Relaxed structures from a DFT study of atomic N adsorbed on bare TiN(111), ending in Ti

They can include metastable forms and reference structures, such as a clean host or a free molecule. Learned potentials proposed many of the starting structures, and made any amorphous part.

A slab (N37O12Ti48, net moment 3.7 μB), relaxed in rev-vdW-DF2 with the first 48 atoms held:
97
Lattice="10.362 0 0 -5.181 8.9737 0 0 0 25.035" pbc="T T F"
O 1.727 0 5.007
O 6.908 0 5.007
O -0.863 1.496 5.007
O 4.317 1.496 5.007
O 1.727 2.991 5.007
O 6.908 2.991 5.007
O -0.863 4.487 5.007
O 4.317 4.487 5.007
O -3.454 5.982 5.007
O 1.727 5.982 5.007
O -0.863 7.479 5.007
O 4.317 7.479 5.007
Ti 3.454 0 5.958
Ti 8.635 0 5.958
Ti 0.863 1.496 5.958
Ti 6.045 1.496 5.958
Ti -1.727 2.991 5.958
Ti 3.454 2.991 5.958
Ti 0.863 4.487 5.958
Ti 6.045 4.487 5.958
Ti -1.727 5.982 5.958
Ti 3.454 5.982 5.958
Ti -4.317 7.479 5.958
Ti 0.863 7.479 5.958
N 0 0 7.18
N 5.181 0 7.18
N 2.591 1.496 7.18
N 7.772 1.496 7.18
N 0 2.991 7.18
N 5.181 2.991 7.18
N -2.591 4.487 7.18
N 2.591 4.487 7.18
N 0 5.982 7.18
N 5.181 5.982 7.18
N -2.591 7.479 7.18
N 2.591 7.479 7.18
Ti 1.727 0 8.401
Ti 6.908 0 8.401
Ti -0.863 1.496 8.401
Ti 4.317 1.496 8.401
Ti 1.727 2.991 8.401
Ti 6.908 2.991 8.401
Ti -0.863 4.487 8.401
Ti 4.317 4.487 8.401
Ti -3.454 5.982 8.401
Ti 1.727 5.982 8.401
Ti -0.863 7.479 8.401
Ti 4.317 7.479 8.401
N 3.456 0.002 9.64
N 0.864 1.498 9.64
N 6.045 1.497 9.639
N -1.725 2.994 9.639
N 3.459 3 9.64
N 0.864 4.489 9.639
N 6.046 4.489 9.638
N -1.733 5.985 9.639
N 3.454 5.985 9.638
N -4.316 7.48 9.638
N 0.865 7.481 9.639
N 3.459 8.969 9.639
Ti 0.013 0.002 10.878
Ti 5.182 0 10.884
Ti 2.598 1.507 10.867
Ti 7.779 1.485 10.866
Ti 0 2.992 10.884
Ti 5.193 2.99 10.878
Ti 2.583 4.497 10.878
Ti 7.767 4.475 10.878
Ti -0.013 5.984 10.866
Ti 5.181 5.983 10.873
Ti -2.594 7.491 10.878
Ti 2.583 7.469 10.878
N 1.731 0.008 12.115
N 6.908 0.003 12.107
N -0.86 1.499 12.108
N 4.32 1.497 12.108
N 1.726 2.993 12.108
N 6.914 2.987 12.114
N -0.861 4.489 12.107
N 4.318 4.489 12.103
N -3.452 5.985 12.102
N 1.721 5.986 12.114
N -0.863 7.483 12.108
N 4.319 7.481 12.102
Ti 8.629 0.019 13.199
Ti 0.866 1.483 13.204
Ti 6.05 1.523 13.203
Ti 3.45 2.984 13.2
Ti 8.623 3.007 13.204
Ti 0.884 4.504 13.203
Ti -1.708 5.987 13.199
Ti 0.884 7.476 13.204
Ti -1.74 8.969 13.204
Ti 6.001 4.574 13.316
Ti 3.551 5.988 13.316
Ti 6 7.401 13.315
N 5.183 5.985 14.355

A slab (N37O12Ti48, net moment 3.4 μB), relaxed in vdW-DF2 with the first 48 atoms held:
97
Lattice="10.6041 0 0 -5.3021 9.1834 0 0 0 25.62" pbc="T T F"
O 1.768 0 5.124
O 7.069 0 5.124
O -0.883 1.531 5.124
O 4.418 1.531 5.124
O 1.768 3.061 5.124
O 7.069 3.061 5.124
O -0.883 4.592 5.124
O 4.418 4.592 5.124
O -3.535 6.122 5.124
O 1.768 6.122 5.124
O -0.883 7.653 5.124
O 4.418 7.653 5.124
Ti 3.534 0 6.098
Ti 8.837 0 6.098
Ti 0.883 1.531 6.098
Ti 6.186 1.531 6.098
Ti -1.768 3.061 6.098
Ti 3.534 3.061 6.098
Ti 0.883 4.592 6.098
Ti 6.186 4.592 6.098
Ti -1.768 6.122 6.098
Ti 3.534 6.122 6.098
Ti -4.418 7.653 6.098
Ti 0.883 7.653 6.098
N 0 0 7.348
N 5.302 0 7.348
N 2.651 1.531 7.348
N 7.953 1.531 7.348
N 0 3.061 7.348
N 5.302 3.061 7.348
N -2.651 4.592 7.348
N 2.651 4.592 7.348
N 0 6.122 7.348
N 5.302 6.122 7.348
N -2.651 7.653 7.348
N 2.651 7.653 7.348
Ti 1.768 0 8.597
Ti 7.069 0 8.597
Ti -0.883 1.531 8.597
Ti 4.418 1.531 8.597
Ti 1.768 3.061 8.597
Ti 7.069 3.061 8.597
Ti -0.883 4.592 8.597
Ti 4.418 4.592 8.597
Ti -3.535 6.122 8.597
Ti 1.768 6.122 8.597
Ti -0.883 7.653 8.597
Ti 4.418 7.653 8.597
N 3.536 0.001 9.861
N 0.884 1.532 9.861
N 6.187 1.532 9.861
N -1.766 3.063 9.861
N 3.54 3.07 9.861
N 0.884 4.594 9.861
N 6.187 4.593 9.861
N -1.775 6.124 9.861
N 3.535 6.124 9.861
N -4.418 7.654 9.861
N 0.885 7.655 9.861
N 3.54 9.177 9.861
Ti 0.015 0.001 11.129
Ti 5.303 0 11.137
Ti 2.66 1.546 11.113
Ti 7.963 1.515 11.113
Ti 0 3.062 11.137
Ti 5.317 3.061 11.128
Ti 2.643 4.604 11.128
Ti 7.946 4.577 11.129
Ti -0.018 6.123 11.113
Ti 5.302 6.122 11.128
Ti 2.642 7.641 11.129
Ti -2.657 7.667 11.129
N 1.772 0.009 12.393
N 7.068 0.001 12.39
N -0.88 1.534 12.391
N 4.421 1.53 12.391
N 1.765 3.063 12.391
N 7.076 3.055 12.392
N -0.882 4.591 12.39
N 4.418 4.591 12.383
N -3.532 6.124 12.383
N 1.759 6.125 12.392
N -0.883 7.658 12.391
N 4.418 7.657 12.383
Ti 8.829 0.021 13.503
Ti 0.886 1.508 13.51
Ti 6.191 1.565 13.51
Ti 3.529 3.05 13.503
Ti 8.816 3.08 13.511
Ti 0.911 4.612 13.51
Ti -1.746 6.126 13.503
Ti 0.911 7.646 13.511
Ti -1.788 9.174 13.51
Ti 6.14 4.682 13.643
Ti 3.635 6.128 13.643
Ti 6.139 7.572 13.643
N 5.303 6.124 14.672

A slab (N37O12Ti48, net moment 5 μB), relaxed in RPBE with the first 48 atoms held:
97
Lattice="10.4686 0 0 -5.2343 9.066 0 0 0 25.2925" pbc="T T F"
O 1.745 0 5.059
O 6.979 0 5.059
O -0.872 1.512 5.059
O 4.361 1.512 5.059
O 1.745 3.022 5.059
O 6.979 3.022 5.059
O -0.872 4.533 5.059
O 4.361 4.533 5.059
O -3.489 6.044 5.059
O 1.745 6.044 5.059
O -0.872 7.555 5.059
O 4.361 7.555 5.059
Ti 3.489 0 6.02
Ti 8.724 0 6.02
Ti 0.872 1.512 6.02
Ti 6.107 1.512 6.02
Ti -1.745 3.022 6.02
Ti 3.489 3.022 6.02
Ti 0.872 4.533 6.02
Ti 6.107 4.533 6.02
Ti -1.745 6.044 6.02
Ti 3.489 6.044 6.02
Ti -4.361 7.555 6.02
Ti 0.872 7.555 6.02
N 0 0 7.254
N 5.234 0 7.254
N 2.617 1.512 7.254
N 7.852 1.512 7.254
N 0 3.022 7.254
N 5.234 3.022 7.254
N -2.617 4.533 7.254
N 2.617 4.533 7.254
N 0 6.044 7.254
N 5.234 6.044 7.254
N -2.617 7.555 7.254
N 2.617 7.555 7.254
Ti 1.745 0 8.487
Ti 6.979 0 8.487
Ti -0.872 1.512 8.487
Ti 4.361 1.512 8.487
Ti 1.745 3.022 8.487
Ti 6.979 3.022 8.487
Ti -0.872 4.533 8.487
Ti 4.361 4.533 8.487
Ti -3.489 6.044 8.487
Ti 1.745 6.044 8.487
Ti -0.872 7.555 8.487
Ti 4.361 7.555 8.487
N 3.492 0.002 9.738
N 0.873 1.514 9.738
N 6.108 1.512 9.738
N -1.743 3.025 9.738
N 3.495 3.032 9.738
N 0.873 4.535 9.738
N 6.108 4.535 9.737
N -1.752 6.046 9.738
N 3.49 6.046 9.737
N -4.361 7.557 9.737
N 0.874 7.558 9.738
N 3.495 9.061 9.738
Ti 0.016 0.002 10.99
Ti 5.235 0 10.998
Ti 2.626 1.525 10.977
Ti 7.86 1.499 10.976
Ti 0 3.023 10.998
Ti 5.249 3.021 10.99
Ti 2.609 4.546 10.99
Ti 7.845 4.519 10.99
Ti -0.015 6.045 10.976
Ti 5.234 6.044 10.986
Ti 2.609 7.543 10.99
Ti -2.623 7.57 10.99
N 1.749 0.009 12.236
N 6.979 0.003 12.231
N -0.869 1.515 12.231
N 4.365 1.512 12.232
N 1.743 3.024 12.232
N 6.985 3.019 12.235
N -0.87 4.535 12.231
N 4.362 4.535 12.231
N -3.487 6.047 12.23
N 1.739 6.047 12.235
N -0.871 7.56 12.231
N 4.363 7.559 12.23
Ti 8.716 0.025 13.328
Ti 0.875 1.494 13.337
Ti 6.113 1.543 13.337
Ti 3.484 3.011 13.329
Ti 8.707 3.042 13.338
Ti 0.897 4.553 13.337
Ti -1.72 6.049 13.328
Ti 0.898 7.551 13.338
Ti -1.761 9.06 13.337
Ti 6.059 4.629 13.455
Ti 3.596 6.051 13.455
Ti 6.058 7.47 13.454
N 5.236 6.047 14.501
